Relaxed structures: MnHfF6

In MnHfF6, one Hf atom in 4 was replaced by Nb, Lu or Ta. All runs used one cell of 32 atoms, in which the atoms and the lattice relaxed.

MnHfF6 (R-3), spin-polarized, relaxed in r2SCAN (VASP) (doubtful):
{"group": "R-3", "cell": {"a": 5.46, "c": 14.318}, "sites": [["F", "18f", 0.0091, 0.6028, 0.2473], ["Hf", "3b", 0, 0, 0.5], ["Mn", "3a", 0, 0, 0]]}

MnHfF6 (R-3), spin-polarized, relaxed in r2SCAN+rVV10 (our DFT code) (doubtful: it relaxed to a cell whose proportions differ from the given one's by over 8%):
{"group": "R-3", "cell": {"a": 5.183, "c": 14.56}, "sites": [["F", "18f", 0.0071, 0.639, 0.2472], ["Hf", "3b", 0, 0, 0.5], ["Mn", "3a", 0, 0, 0]]}

MnHfF6 (R-3), spin-polarized, relaxed in HSE06 (our DFT code):
{"group": "R-3", "cell": {"a": 5.827, "c": 14.278}, "sites": [["F", "18f", 0.0093, 0.5158, 0.2477], ["Hf", "3b", 0, 0, 0.5], ["Mn", "3a", 0, 0, 0]]}

Nb substituting for Hf in MnHfF6 (R-3), 1 in 4, spin-polarized, relaxed in r2SCAN (our DFT code) (doubtful: the cells may differ in a second way, such as a distortion that only some of them made, so their differences needn't come from the stated change):
{"group": "R-3", "cell": {"a": 11.183, "c": 14.121}, "sites": [["F", "18f", 0.0039, 0.7936, 0.7523], ["F", "18f", 0.0062, 0.2937, 0.75], ["F", "18f", 0.043, 0.171, 0.9145], ["F", "18f", 0.0436, 0.8771, 0.424], ["Hf", "9d", 0, 0.5, 0.5], ["Mn", "3a", 0, 0, 0], ["Mn", "9e", 0, 0.5, 0], ["Nb", "3b", 0, 0, 0.5]]}

Nb substituting for Hf in MnHfF6 (R-3), 1 in 4, spin-polarized, relaxed in PBEsol (our DFT code):
{"group": "R-3", "cell": {"a": 11.592, "c": 14.053}, "sites": [["F", "18f", 0.0037, 0.2427, 0.7518], ["F", "18f", 0.0051, 0.7443, 0.7504], ["F", "18f", 0.0753, 0.1658, 0.4235], ["F", "18f", 0.0756, 0.9048, 0.915], ["Hf", "9d", 0, 0.5, 0.5], ["Mn", "3a", 0, 0, 0], ["Mn", "9e", 0, 0.5, 0], ["Nb", "3b", 0, 0, 0.5]]}

Nb substituting for Hf in MnHfF6 (R-3), 1 in 4, spin-polarized, relaxed in r2SCAN+rVV10 (our DFT code) (doubtful: it relaxed to a cell whose proportions differ from the given one's by over 8%):
{"group": "R-3", "cell": {"a": 10.413, "c": 14.385}, "sites": [["F", "18f", 0.0039, 0.8198, 0.7522], ["F", "18f", 0.0058, 0.32, 0.7507], ["F", "18f", 0.0167, 0.1699, 0.9136], ["F", "18f", 0.0176, 0.8501, 0.4242], ["Hf", "9d", 0, 0.5, 0.5], ["Mn", "3a", 0, 0, 0], ["Mn", "9e", 0, 0.5, 0], ["Nb", "3b", 0, 0, 0.5]]}

Nb substituting for Hf in MnHfF6 (R-3), 1 in 4, spin-polarized, relaxed in HSE06 (our DFT code):
{"group": "R-3", "cell": {"a": 11.673, "c": 14.135}, "sites": [["F", "18f", 0.0036, 0.2426, 0.7529], ["F", "18f", 0.0065, 0.7448, 0.7499], ["F", "18f", 0.0747, 0.9033, 0.9146], ["F", "18f", 0.0755, 0.1642, 0.4237], ["Hf", "9d", 0, 0.5, 0.5], ["Mn", "3a", 0, 0, 0], ["Mn", "9e", 0, 0.5, 0], ["Nb", "3b", 0, 0, 0.5]]}

Lu substituting for Hf in MnHfF6 (R-3), 1 in 4, spin-polarized, relaxed in PBEsol (our DFT code):
{"group": "R-3", "cell": {"a": 11.521, "c": 14.136}, "sites": [["F", "18f", 0.0016, 0.7592, 0.7534], ["F", "18f", 0.0053, 0.2612, 0.7497], ["F", "18f", 0.0737, 0.1703, 0.9147], ["F", "18f", 0.0824, 0.908, 0.4129], ["Hf", "9d", 0, 0.5, 0.5], ["Lu", "3b", 0, 0, 0.5], ["Mn", "3a", 0, 0, 0], ["Mn", "9e", 0, 0.5, 0]]}

Lu substituting for Hf in MnHfF6 (R-3), 1 in 4, spin-polarized, relaxed in r2SCAN+rVV10 (our DFT code) (doubtful: it relaxed to a cell whose proportions differ from the given one's by over 8%):
{"group": "R-3", "cell": {"a": 10.363, "c": 14.471}, "sites": [["F", "18f", 0.0029, 0.8193, 0.7526], ["F", "18f", 0.0035, 0.3191, 0.752], ["F", "18f", 0.0169, 0.17, 0.9137], ["F", "18f", 0.0229, 0.847, 0.4129], ["Hf", "9d", 0, 0.5, 0.5], ["Lu", "3b", 0, 0, 0.5], ["Mn", "3a", 0, 0, 0], ["Mn", "9e", 0, 0.5, 0]]}

Ta substituting for Hf in MnHfF6 (R-3), 1 in 4, spin-polarized, relaxed in r2SCAN (VASP) (doubtful):
{"group": "R-3", "cell": {"a": 11.427, "c": 13.678}, "sites": [["F", "18f", 0.0174, 0.7635, 0.225], ["F", "18f", 0.0287, 0.767, 0.7272], ["F", "18f", 0.0477, 0.8802, 0.4256], ["F", "18f", 0.0494, 0.879, 0.9134], ["Hf", "9d", 0, 0.5, 0.5], ["Mn", "3a", 0, 0, 0], ["Mn", "9e", 0, 0.5, 0], ["Ta", "3b", 0, 0, 0.5]]}

Ta substituting for Hf in MnHfF6 (R-3), 1 in 4, spin-polarized, relaxed in PBEsol (our DFT code) (doubtful: the cells may be in different spin or electronic states, so their differences needn't come from the stated change):
{"group": "R-3", "cell": {"a": 11.585, "c": 14.115}, "sites": [["F", "18f", 0.0024, 0.2448, 0.7533], ["F", "18f", 0.006, 0.747, 0.7496], ["F", "18f", 0.0764, 0.9058, 0.9148], ["F", "18f", 0.0776, 0.1618, 0.4216], ["Hf", "9d", 0, 0.5, 0.5], ["Mn", "3a", 0, 0, 0], ["Mn", "9e", 0, 0.5, 0], ["Ta", "3b", 0, 0, 0.5]]}
